Relaxed surfaces of Se3V2O2Gd2 (C2/m)

Miller indices refer to the conventional cell with roughly a = 12.2 Å, b = 3.8 Å, c = 8.3 Å, beta = 117.8°. A slab's termination, or an adsorbate's site, needn't be the most stable one. Unless it was free, the lattice is the bulk crystal's, which may come from another functional.

A (20-3) slab (16 Gd, 16 O, 24 Se and 16 V atoms), relaxed in r2SCAN:
72
Lattice="3.8038 0 0 0 31.4176 0 0 0 25.22" pbc="T T F"
O 0 13.782 7.714
O 1.902 29.491 7.714
Se 1.902 5.631 8.195
Se 0 21.34 8.195
V 0 3.741 8.375
V 1.902 19.45 8.375
Se 1.902 1.741 8.503
Se 1.902 9.321 8.49
Gd 1.902 14.677 8.45
Se 0 17.45 8.503
Se 0 25.029 8.49
Gd 0 30.386 8.45
Gd 0 11.72 8.689
Gd 1.902 27.429 8.689
V 0 7.486 8.768
V 1.902 23.194 8.768
O 1.902 12.662 9.359
O 0 28.371 9.359
O 0 3.927 10.368
O 1.902 19.636 10.368
Gd 0 1.787 11.068
Gd 1.902 4.803 11.087
Se 0 14.833 11.08
Gd 1.902 17.496 11.068
Gd 0 20.511 11.087
Se 1.902 30.542 11.08
V 1.902 9.205 11.229
V 0 24.913 11.229
Se 0 7.29 11.368
Se 0 11.074 11.426
V 1.902 12.944 11.439
Se 1.902 22.999 11.368
Se 1.902 26.783 11.426
V 0 28.653 11.439
O 1.902 2.68 11.904
O 0 18.389 11.904
O 1.902 9.281 13.316
O 0 24.99 13.316
Se 0 0.887 13.794
V 0 14.726 13.781
Se 1.902 16.596 13.794
V 1.902 30.435 13.781
Se 0 4.671 13.852
Se 1.902 20.38 13.852
V 1.902 2.757 13.991
V 0 18.465 13.991
Gd 1.902 7.159 14.133
Se 1.902 12.837 14.14
Gd 0 22.867 14.133
Se 0 28.546 14.14
Gd 0 10.174 14.152
Gd 1.902 25.883 14.152
O 0 8.034 14.852
O 1.902 23.743 14.852
O 0 15.008 15.861
O 1.902 30.717 15.861
Gd 0 0.241 16.531
V 0 4.476 16.452
Gd 1.902 15.95 16.531
V 1.902 20.184 16.452
Se 1.902 2.641 16.73
Se 1.902 10.22 16.717
Se 0 18.349 16.73
Se 0 25.929 16.717
V 0 8.22 16.845
Gd 0 12.993 16.77
V 1.902 23.929 16.845
Gd 1.902 28.702 16.77
Se 1.902 6.33 17.025
Se 0 22.039 17.025
O 1.902 13.888 17.506
O 0 29.597 17.506
